Relaxed structures from a DFT study of these cases:
- an O vacancy near the interface of amorphous HfO2 on amorphous In3GaZn2O8
- an O vacancy with added H near the interface of amorphous HfO2 on amorphous In3GaZn2O8

They can include metastable forms and reference structures, such as a clean host or a free molecule. Learned potentials proposed many of the starting structures, and made any amorphous part.

A periodic cell (Ga10HHf40In30O159Zn20, charge +1), relaxed in HSE06:
260
Lattice="11 0 0 0 11 0 0 0 26.6804" pbc="T T T"
O 7.963 0.987 0.001
O 4.369 5.75 0.348
In 1.713 9.254 0.27
O 5.058 0.004 0.536
O 3.451 8.262 0.734
Ga 0.87 4.114 0.774
O 10.455 5.373 0.861
In 9.707 1.833 0.97
Zn 5.125 1.902 0.95
O 0.337 7.86 1.16
O 7.033 5.284 1.447
Zn 6.903 7.408 1.437
O 7.535 9.623 1.41
O 8.844 7.332 1.584
In 9.659 9.384 1.79
In 1.993 1.005 1.903
O 0.623 2.614 1.935
O 1.887 5.204 1.905
O 0.768 10.278 1.921
In 4.783 9.487 1.961
Zn 7.279 0.401 2.125
In 3.637 6.429 2.149
O 3.613 2.267 2.24
Zn 5.928 4.118 2.433
In 8.91 5.277 2.356
Ga 0.743 6.549 2.441
O 9.269 0.42 2.478
O 6.386 2.236 2.526
O 5.358 7.598 2.748
O 9.184 3.221 2.807
O 3.19 10.557 3.014
O 2.141 7.446 3.29
O 5.894 10.614 3.411
Zn 4.65 1.069 3.515
O 4.649 5.021 3.52
O 10.501 6.005 3.661
In 1.572 9.353 3.681
Zn 3.345 3.51 3.755
Zn 7.774 2.408 3.941
O 10.246 9.131 3.895
In 0.038 3.419 4.01
O 7.931 5.667 4.274
O 0.619 1.351 4.406
In 9.905 0.149 4.521
In 5.777 6.601 4.654
In 9.203 7.43 4.654
O 1.856 4.11 4.76
O 7.235 8.124 4.937
O 7.969 0.684 4.959
O 4.309 2.195 5.019
In 6.547 9.977 5.286
O 7.127 3.104 5.654
O 9.85 3.728 5.695
O 3.844 7.033 5.683
O 1.75 9.373 5.745
Ga 8.11 4.662 5.867
In 2.569 5.406 6.202
O 4.541 10.036 6.194
In 1.457 1.021 6.306
O 6.29 5.475 6.324
Ga 4.002 0.919 6.364
Ga 3.305 8.61 6.449
Zn 5.33 3.562 6.456
O 10.556 0.016 6.57
O 9.874 7.862 6.569
In 7.506 1.443 6.949
Zn 0.234 9.148 6.978
O 7.337 10.365 7.166
O 5.416 1.621 7.329
O 3.821 4.314 7.401
O 8.755 5.255 7.547
O 1.003 5.489 7.512
In 10.568 3.947 7.686
O 0.769 2.155 8.031
Ga 9.132 7.001 7.966
H 4.662 10.168 8.032
Zn 6.352 5.983 8.141
O 8.937 2.266 8.172
O 2.744 8.149 8.163
In 10.232 0.565 8.605
O 7.516 7.527 8.745
O 6.299 4.042 8.853
O 0.515 9.794 8.857
Zn 1.481 6.693 8.969
O 4.631 10.288 9
In 7.075 9.686 9.052
Zn 5.261 1.263 9.247
O 10.409 7.029 9.319
In 4.288 4.432 9.431
Zn 1.956 2.06 9.518
In 2.55 9.634 9.649
O 7.045 0.807 9.703
In 8.024 3.494 9.723
O 9.074 9.992 9.731
O 10.065 4.233 9.82
O 5.249 6.389 9.818
O 3.893 2.426 9.864
O 2.656 5.604 10.236
Ga 10.499 8.801 10.259
O 10.347 1.173 10.575
O 2.27 0.422 10.655
O 1.368 8.025 10.708
Ga 9.809 5.917 10.807
In 6.99 7.05 10.93
O 6.47 9.07 10.983
In 8.413 0.564 11.232
O 8.025 5.277 11.18
In 3.798 7.106 11.172
O 1.579 2.909 11.271
O 9.12 7.673 11.338
O 3.631 9.123 11.517
In 10.521 3.004 11.639
O 8.384 2.682 11.677
Zn 0.735 0.383 11.864
In 3.572 1.886 11.922
Ga 5.2 10.021 11.869
O 4.013 4.008 12.144
In 2.021 4.75 12.107
O 10.83 9.648 12.088
O 10.868 5.212 12.182
O 5.386 0.822 12.257
O 5.446 6.713 12.558
In 1.32 8.278 12.808
Zn 8.016 4.197 12.905
O 7.972 10.621 12.989
O 2.633 6.572 13.117
In 9.139 8.784 13.11
O 10.787 1.507 13.189
Ga 4.964 5.051 13.278
O 2.585 0.949 13.519
O 6.379 4.05 13.809
O 5.228 9.784 13.762
O 10.7 7.455 13.857
O 1.237 3.913 13.961
O 7.762 7.724 14.132
Zn 5.899 7.928 14.079
Hf 6.387 0.403 14.3
O 9.213 4.507 14.4
Hf 10.963 5.54 14.385
Zn 3.34 10.367 14.385
O 2.267 8.73 14.634
Hf 1.209 2.02 14.696
Zn 9.839 0.706 14.781
O 4.328 5.294 15.013
O 5.209 1.898 15.115
O 8.108 0.424 15.399
Hf 3.137 6.984 15.376
O 0.535 10.914 15.394
Zn 8.309 6.718 15.621
O 10.489 2.41 15.705
O 4.902 7.945 15.726
Hf 5.83 3.888 15.797
O 1.484 5.898 15.809
O 2.48 2.355 16.234
O 10.005 5.914 16.242
O 5.892 10.753 16.212
O 3.136 10.693 16.315
O 7.492 2.778 16.382
O 6.958 5.439 16.396
Hf 9.266 3.831 16.455
Hf 1.378 9.713 16.73
Hf 4.352 1.195 16.887
O 7.655 7.928 17.091
O 2.476 7.818 17.249
Hf 5.828 8.919 17.248
Hf 7.803 0.906 17.351
O 4.671 3.374 17.351
O 10.8 8.271 17.393
O 0.154 4.112 17.602
Hf 0.656 6.392 17.656
O 9.491 10.684 17.682
Hf 2.032 3.307 17.919
O 9.253 2.084 18.249
O 8.652 4.652 18.215
O 5.965 1.265 18.343
Hf 7.104 6.013 18.373
Hf 9.059 8.806 18.375
O 5.331 7.39 18.468
O 4.514 9.9 18.542
O 7.241 10.022 18.54
O 1.301 10.667 18.493
O 3.375 1.876 18.691
O 2.194 5.18 18.704
O 0.911 2.134 19.128
Hf 10.501 0.571 19.253
O 5.988 4.804 19.327
Hf 5.26 2.993 19.476
Hf 10.073 3.686 19.453
O 10.706 5.884 19.509
O 8.368 7.186 19.517
Hf 3.652 8.154 19.451
O 1.541 7.732 19.765
O 10.039 9.497 20.012
Hf 2.516 0.682 20.12
Hf 5.911 10.7 20.058
O 6.845 2.449 20.531
Hf 1.551 5.787 20.649
O 4.534 1.038 20.74
O 9.851 1.951 20.711
O 8.728 4.507 20.73
O 3.647 6.545 20.663
O 2.738 9.724 20.765
O 5.084 9.024 20.92
O 0.654 0.192 21.015
O 0.506 4 21.036
O 4.309 3.686 21.16
Hf 9.322 6.343 21.167
Hf 0.728 9.078 21.212
O 7.347 10.64 21.389
O 2.319 1.927 21.734
O 0.13 6.989 21.883
Hf 7.517 3.494 22.022
Hf 0.337 2.147 22.101
O 8.073 7.618 22.111
Hf 4.405 5.489 22.25
O 6.423 5.207 22.389
O 2.271 5.646 22.544
Hf 3.923 9.134 22.629
Hf 4.18 2.152 22.674
Hf 8.232 9.534 22.682
O 1.985 8.563 22.831
O 10.246 9.406 22.808
O 4.239 0.032 23.128
O 8.861 5.349 23.086
O 6.221 2.367 23.27
O 8.922 2.612 23.296
O 4.819 7.365 23.269
O 4.041 4.047 23.64
O 0.61 0.689 23.728
O 0.463 3.259 23.818
Hf 7.26 6.593 23.794
Hf 1.371 6.872 23.845
O 7.269 8.655 24.252
O 8.63 10.918 24.274
O 3.24 1.821 24.567
Hf 9.759 4.203 24.559
Hf 7.547 1.722 24.71
Hf 10.537 10.244 24.702
O 10.932 5.927 24.895
O 3.774 9.191 24.851
O 6.16 0.211 24.966
O 5.76 5.811 25.002
O 2.829 6.295 25.055
O 0.638 8.512 25.247
Hf 4.153 0.107 25.265
Hf 1.201 1.903 25.271
O 8.089 3.521 25.504
O 8.393 6.282 25.482
Hf 3.876 4.334 25.61
Hf 4.498 7.383 25.625
Hf 7.331 9.869 26.055
O 10.881 0.558 26.207
O 10.644 3.111 26.205
O 9.328 9.131 26.174
O 5.366 3.182 26.277
O 2.193 3.508 26.293
Zn 6.816 4.732 26.297
Hf 10.014 7.088 26.373
O 2.408 0.294 26.494
O 6.046 8.313 26.561

A periodic cell (Ga10HHf40In30O159Zn20, charge +2, net moment 1 μB), relaxed in HSE06:
260
Lattice="11 0 0 0 11 0 0 0 26.6804" pbc="T T T"
O 5.17 3.334 0.061
O 4.293 5.844 0.35
In 1.712 9.251 0.258
O 5.018 10.995 0.531
Ga 0.804 4.082 0.721
O 3.47 8.31 0.745
In 9.611 1.837 0.92
O 10.477 5.386 0.912
O 0.459 7.721 1.075
Zn 4.902 1.788 1.192
O 7.004 5.399 1.413
Zn 6.905 7.472 1.446
O 7.39 9.663 1.468
O 8.881 7.373 1.614
In 9.581 9.413 1.779
O 0.53 2.608 1.855
O 0.658 10.16 1.889
In 1.78 0.928 2.01
Zn 5.726 4.103 2.012
O 1.909 4.987 2.034
In 4.799 9.526 1.993
In 3.638 6.54 2.145
Zn 7.173 0.459 2.195
In 8.837 5.275 2.331
O 9.208 0.412 2.43
O 6.389 2.282 2.446
Ga 0.713 6.418 2.373
O 3.465 2.074 2.58
O 9.101 3.226 2.757
O 5.361 7.636 2.783
O 3.045 10.374 2.97
Zn 3.009 3.806 3.314
O 2.074 7.295 3.305
O 4.608 4.987 3.374
O 5.706 10.74 3.543
O 10.522 5.842 3.659
In 1.488 9.195 3.711
Zn 7.62 2.491 3.9
In 10.926 3.483 3.896
O 10.243 9.096 3.902
Zn 4.091 0.759 3.962
O 0.606 1.326 4.112
O 7.952 5.604 4.301
In 9.915 0.151 4.45
In 5.813 6.482 4.597
In 9.252 7.37 4.648
O 7.287 8.043 4.832
O 7.981 0.702 4.862
O 1.857 3.693 4.934
In 6.656 9.897 5.196
O 3.332 1.034 5.734
O 7.124 3.131 5.691
O 9.895 3.651 5.71
O 3.873 6.79 5.684
O 1.835 9.148 5.758
Ga 8.178 4.638 5.897
In 1.404 1.611 5.996
In 2.644 5.183 6.224
O 4.778 9.553 6.264
O 6.36 5.526 6.41
O 10.7 0.169 6.464
Ga 3.333 8.352 6.486
O 9.911 7.868 6.552
In 7.711 1.416 6.847
Ga 4.429 0.247 6.931
Zn 5.575 3.627 6.885
Zn 0.261 9.239 6.868
O 7.453 10.346 7.085
O 5.629 1.563 7.269
O 3.885 4.233 7.533
O 1.065 5.486 7.476
O 8.821 5.21 7.585
In 10.645 3.97 7.7
Ga 9.206 6.978 7.948
O 0.951 2.211 7.956
Zn 6.157 6.385 8.032
O 9.032 2.261 8.182
O 2.905 8.072 8.291
H 4.545 9.694 8.518
In 10.402 0.607 8.563
O 7.599 7.564 8.71
O 4.183 10.575 8.691
O 0.537 9.781 8.772
Zn 1.536 6.698 8.935
O 6.267 3.707 8.95
In 7.308 9.7 8.994
Zn 5.624 1.742 9.281
O 10.469 7.038 9.311
Zn 2.028 2.086 9.536
In 4.304 4.454 9.588
In 8.156 3.628 9.669
In 2.434 9.67 9.689
O 7.052 0.66 9.768
O 10.187 4.277 9.821
O 5.327 6.366 9.773
O 9.2 10.048 9.751
O 3.948 2.408 9.876
O 2.685 5.701 10.271
Ga 10.53 8.809 10.281
O 10.445 1.235 10.537
O 2.236 0.469 10.693
Ga 9.883 5.964 10.818
O 1.325 8.095 10.762
O 6.37 9.055 10.781
In 7.051 7.089 10.927
O 8.088 5.313 11.129
In 3.855 7.201 11.138
In 8.519 0.626 11.227
O 1.658 2.995 11.265
O 9.15 7.719 11.332
O 3.689 9.211 11.419
O 8.455 2.732 11.619
In 10.602 3.049 11.644
Ga 5.276 10.103 11.802
Zn 0.749 0.412 11.922
In 3.592 1.905 11.923
O 4.088 4.085 12.055
In 2.073 4.824 12.146
O 10.911 5.261 12.199
O 10.823 9.702 12.15
O 5.422 0.887 12.266
O 5.488 6.763 12.503
Zn 8.059 4.193 12.884
In 1.306 8.314 12.861
O 7.926 10.614 12.914
O 2.681 6.649 13.128
In 9.145 8.825 13.135
O 10.791 1.56 13.195
Ga 5.02 5.102 13.242
O 2.602 0.981 13.523
O 5.239 9.811 13.702
O 6.414 4.079 13.774
O 10.693 7.474 13.884
O 1.272 3.948 13.962
O 7.764 7.711 14.092
Zn 5.908 7.974 14.059
Hf 6.396 0.43 14.275
O 9.23 4.521 14.394
Hf 10.97 5.559 14.406
Zn 3.369 10.392 14.379
Hf 1.236 2.052 14.705
O 2.273 8.766 14.666
Zn 9.869 0.747 14.816
O 4.353 5.319 14.968
O 5.212 1.923 15.092
O 8.126 0.428 15.359
Hf 3.156 7.003 15.375
O 0.564 10.954 15.391
Zn 8.307 6.732 15.607
O 10.519 2.449 15.712
O 4.914 7.978 15.703
Hf 5.844 3.901 15.767
O 1.497 5.924 15.819
O 2.503 2.397 16.236
O 5.906 10.778 16.194
O 7.502 2.78 16.345
O 10.004 5.931 16.25
O 3.156 10.725 16.31
O 6.971 5.444 16.385
Hf 9.263 3.849 16.458
Hf 1.401 9.733 16.72
Hf 4.367 1.232 16.878
O 7.653 7.947 17.069
Hf 5.827 8.944 17.243
Hf 7.803 0.911 17.325
O 4.715 3.395 17.34
O 2.503 7.841 17.259
O 10.814 8.291 17.382
O 0.149 4.135 17.611
Hf 0.663 6.418 17.668
O 9.491 10.694 17.659
Hf 2.018 3.325 17.925
O 9.25 2.093 18.228
O 8.637 4.654 18.218
O 5.971 1.282 18.335
Hf 7.091 6.026 18.364
Hf 9.06 8.816 18.352
O 5.328 7.4 18.451
O 4.516 9.911 18.543
O 7.242 10.036 18.527
O 1.31 10.68 18.486
O 3.382 1.91 18.689
O 2.201 5.192 18.712
O 0.909 2.139 19.121
Hf 10.5 0.577 19.237
O 5.988 4.825 19.346
Hf 10.06 3.691 19.448
Hf 3.65 8.159 19.441
Hf 5.257 3.012 19.472
O 10.699 5.893 19.508
O 8.364 7.196 19.496
O 1.531 7.732 19.749
O 10.033 9.506 19.996
Hf 2.518 0.693 20.108
Hf 5.911 10.718 20.052
O 6.838 2.458 20.524
Hf 1.543 5.792 20.649
O 4.53 1.048 20.74
O 9.847 1.951 20.692
O 8.724 4.513 20.736
O 3.638 6.571 20.687
O 2.733 9.729 20.756
O 5.085 9.044 20.922
O 0.654 0.199 21.003
O 0.5 4.001 21.025
O 4.314 3.699 21.178
Hf 9.31 6.355 21.151
Hf 0.725 9.086 21.198
O 7.347 10.664 21.381
O 2.314 1.938 21.729
O 0.121 6.987 21.88
Hf 7.487 3.514 22.01
Hf 0.33 2.154 22.082
O 8.043 7.62 22.09
Hf 4.388 5.493 22.269
O 6.405 5.228 22.395
O 2.256 5.627 22.547
Hf 3.912 9.147 22.617
Hf 8.235 9.533 22.648
Hf 4.162 2.158 22.682
O 1.977 8.555 22.82
O 10.248 9.411 22.789
O 4.198 0.043 23.135
O 8.839 5.378 23.081
O 6.203 2.366 23.268
O 8.909 2.624 23.26
O 4.831 7.389 23.289
O 0.619 0.688 23.724
O 4.059 4.045 23.678
O 0.437 3.26 23.805
Hf 7.236 6.617 23.787
Hf 1.35 6.869 23.828
O 7.296 8.67 24.244
O 8.631 10.913 24.236
Hf 9.724 4.206 24.525
O 3.237 1.84 24.602
Hf 7.556 1.688 24.654
Hf 10.527 10.259 24.685
O 6.128 0.21 24.948
O 10.917 5.922 24.899
O 3.715 9.204 24.857
O 5.731 5.803 25.013
O 2.815 6.305 25.04
O 0.586 8.513 25.235
Hf 4.114 0.114 25.281
Hf 1.178 1.91 25.268
O 8.015 3.505 25.459
O 8.389 6.267 25.491
Hf 3.851 4.383 25.645
Hf 4.48 7.418 25.618
Hf 7.295 9.892 26.055
O 10.844 0.582 26.185
O 10.571 3.13 26.169
O 9.299 9.151 26.218
O 2.139 3.561 26.253
Zn 6.904 4.842 26.258
Hf 10.035 7.122 26.355
O 2.366 0.316 26.531
O 6.063 8.299 26.519
O 7.943 0.956 26.612

A periodic cell (Ga10Hf40In30O160Zn20), relaxed in r2SCAN:
260
Lattice="11 0 0 0 11 0 0 0 26.6804" pbc="T T T"
In 1.744 9.235 0.194
O 4.353 5.714 0.308
O 5.1 10.976 0.434
Ga 0.835 4.069 0.721
O 3.473 8.23 0.703
In 9.628 1.815 0.926
O 10.505 5.38 0.884
Zn 5.111 1.831 1.05
O 0.437 7.761 1.125
O 6.999 5.268 1.422
Zn 6.904 7.353 1.4
O 7.381 9.662 1.479
O 8.854 7.325 1.578
In 9.6 9.377 1.758
O 0.683 10.236 1.786
In 1.916 0.975 1.852
O 0.582 2.589 1.867
In 4.905 9.484 1.906
O 1.958 5.033 1.957
In 3.676 6.484 2.098
In 8.886 5.226 2.315
Zn 7.234 0.369 2.397
O 9.248 0.379 2.434
O 3.601 2.164 2.387
Zn 5.906 4.077 2.444
Ga 0.755 6.422 2.403
O 6.452 2.241 2.463
O 5.399 7.582 2.742
O 9.169 3.179 2.77
O 3.144 10.432 2.764
Zn 3.025 3.776 3.293
O 2.136 7.302 3.335
O 4.61 5.003 3.483
In 1.542 9.237 3.49
O 10.526 5.843 3.644
O 5.732 10.662 3.568
Zn 4.185 0.829 3.818
Zn 7.746 2.455 3.926
O 10.308 9.053 3.86
In 10.998 3.409 4.004
O 0.66 1.347 4.276
O 7.917 5.544 4.268
In 9.986 0.107 4.466
In 5.828 6.501 4.641
In 9.252 7.337 4.611
O 8.01 0.648 4.832
O 1.875 3.966 4.803
O 7.294 8.034 4.878
In 6.632 9.883 5.305
O 2.072 9.994 5.372
O 3.553 1.392 5.515
O 7.077 3.063 5.67
O 9.842 3.659 5.754
O 4.011 6.859 5.849
Ga 8.136 4.596 5.912
In 1.552 1.093 6.191
In 2.691 5.232 6.223
O 1.84 8.82 6.238
O 6.388 5.43 6.415
O 10.615 0.005 6.533
O 9.907 7.706 6.542
O 4.839 9.665 6.545
In 7.71 1.369 6.817
Ga 3.587 8.337 6.825
Ga 4.269 0.41 6.905
Zn 5.516 3.531 6.895
Zn 0.053 9.141 7.017
O 7.598 10.291 7.136
O 5.66 1.473 7.404
O 1.13 5.599 7.531
O 3.868 4.212 7.573
In 10.75 4.021 7.678
O 8.788 5.101 7.677
O 0.828 2.209 7.915
O 2.786 0.271 7.97
Ga 9.224 6.883 7.987
Zn 6.283 6.22 8.071
O 8.844 2.099 8.349
In 10.348 0.607 8.599
O 3.151 8.074 8.62
O 7.646 7.471 8.732
O 0.408 9.726 8.868
O 6.26 3.646 8.969
In 7.205 9.541 8.985
Zn 1.524 6.727 9.083
O 10.49 7.041 9.347
Zn 5.693 1.762 9.353
Zn 2.126 1.988 9.351
In 8.182 3.713 9.627
In 2.4 9.883 9.593
In 4.277 4.428 9.655
O 10.234 4.292 9.818
O 5.482 6.203 9.786
O 9.051 10.058 9.811
O 3.971 2.372 9.902
O 6.537 0.27 10.153
O 2.786 5.853 10.342
Ga 10.476 8.847 10.357
O 10.408 1.194 10.58
In 4.089 7.538 10.64
O 6.215 8.798 10.746
O 2.141 0.565 10.764
O 1.322 8.19 10.823
Ga 9.918 5.977 10.852
In 7.081 6.997 11.145
In 8.448 0.621 11.205
O 1.671 3.097 11.158
O 8.152 5.269 11.198
O 3.783 9.505 11.207
O 9.169 7.717 11.38
O 8.411 2.704 11.58
In 10.63 3.046 11.6
Ga 5.445 10.327 11.597
In 3.489 1.93 11.937
Zn 0.694 0.402 11.984
O 4.064 4.076 12.071
In 2.085 4.9 12.121
O 10.926 5.296 12.229
O 10.724 9.74 12.213
O 5.373 1.053 12.415
O 5.251 6.814 12.469
O 7.755 10.552 12.846
Zn 8.11 4.115 12.917
In 1.239 8.335 12.904
O 10.729 1.596 13.212
Ga 4.995 5.135 13.211
In 9.062 8.841 13.198
O 2.21 6.511 13.5
O 2.522 0.971 13.554
O 5.176 9.851 13.608
O 6.43 4.168 13.761
O 7.623 7.569 13.919
O 1.255 3.913 13.967
O 10.595 7.549 13.999
Zn 5.78 8.032 13.968
Hf 6.303 0.448 14.234
Zn 3.365 10.383 14.325
O 9.283 4.557 14.387
Hf 0.067 5.623 14.422
Hf 1.194 2.069 14.715
O 2.25 8.785 14.711
Zn 9.819 0.755 14.798
O 4.323 5.319 14.957
O 5.162 1.973 15.11
O 8.076 0.414 15.305
Hf 3.099 6.957 15.401
O 0.487 10.93 15.37
Zn 8.275 6.709 15.501
Hf 5.813 3.917 15.737
O 4.86 7.995 15.662
O 10.47 2.418 15.758
O 1.509 5.828 15.983
O 2.475 2.43 16.238
O 5.84 10.789 16.169
O 7.495 2.796 16.3
O 9.989 5.965 16.258
O 3.109 10.763 16.275
Hf 9.255 3.884 16.422
O 6.955 5.46 16.358
Hf 1.372 9.745 16.669
Hf 4.319 1.252 16.857
O 7.632 7.976 16.969
Hf 5.791 8.948 17.184
Hf 7.769 0.925 17.276
O 4.702 3.452 17.345
O 2.5 7.857 17.312
O 10.793 8.313 17.36
O 0.092 4.129 17.633
O 9.463 10.702 17.607
Hf 0.611 6.447 17.72
Hf 1.97 3.349 17.923
O 8.585 4.642 18.203
O 5.944 1.299 18.297
O 9.183 2.073 18.255
Hf 7.057 6.033 18.329
Hf 9.019 8.825 18.292
O 5.294 7.404 18.406
O 4.475 9.921 18.509
O 7.21 10.04 18.49
O 1.281 10.685 18.457
O 3.347 1.932 18.673
O 2.17 5.189 18.754
O 0.865 2.132 19.109
Hf 10.456 0.566 19.212
Hf 3.573 8.161 19.346
Hf 5.234 3.034 19.43
Hf 10.001 3.676 19.438
O 5.967 4.862 19.371
O 8.329 7.209 19.448
O 10.642 5.878 19.517
O 1.444 7.713 19.716
O 9.993 9.502 19.957
Hf 5.892 10.719 20.019
Hf 2.486 0.681 20.064
O 6.816 2.464 20.489
O 4.507 1.052 20.7
O 9.799 1.935 20.694
O 8.684 4.524 20.725
Hf 1.499 5.778 20.659
O 3.597 6.619 20.661
O 2.7 9.704 20.703
O 5.081 9.058 20.893
O 0.622 0.184 20.98
O 0.46 3.99 21.023
O 4.26 3.709 21.115
Hf 9.268 6.367 21.134
Hf 0.68 9.08 21.175
O 7.331 10.682 21.358
O 2.281 1.93 21.685
O 0.081 6.982 21.879
Hf 7.469 3.496 21.99
Hf 0.296 2.137 22.062
O 7.998 7.63 22.066
Hf 4.393 5.508 22.196
O 6.402 5.217 22.376
O 2.249 5.632 22.535
Hf 4.137 2.162 22.618
Hf 3.894 9.126 22.563
Hf 8.187 9.543 22.647
O 1.946 8.564 22.798
O 10.204 9.4 22.764
O 4.174 0.028 23.073
O 8.854 5.391 23.07
O 6.172 2.364 23.225
O 8.895 2.622 23.248
O 4.793 7.369 23.262
O 4.036 4.067 23.6
O 0.594 0.668 23.685
O 0.432 3.254 23.781
Hf 7.258 6.602 23.8
Hf 1.345 6.868 23.821
O 8.621 10.932 24.212
O 7.267 8.661 24.254
O 3.211 1.849 24.512
Hf 9.722 4.209 24.522
Hf 7.523 1.706 24.65
Hf 10.493 10.251 24.667
O 3.735 9.195 24.839
O 6.139 0.182 24.853
O 10.93 5.904 24.893
O 5.763 5.792 24.985
O 2.796 6.305 25.044
Hf 4.131 0.124 25.205
Hf 1.166 1.899 25.224
O 0.565 8.493 25.217
O 8.033 3.523 25.452
O 8.407 6.281 25.485
Hf 3.866 4.293 25.575
Hf 4.486 7.37 25.577
Hf 7.256 9.913 26.074
O 10.842 0.574 26.153
O 10.591 3.122 26.161
O 9.273 9.151 26.207
O 5.298 3.111 26.306
O 2.168 3.497 26.254
Zn 6.747 4.67 26.294
Hf 10.035 7.105 26.349
O 2.39 0.311 26.434
O 6.042 8.276 26.547
O 7.937 0.959 26.583
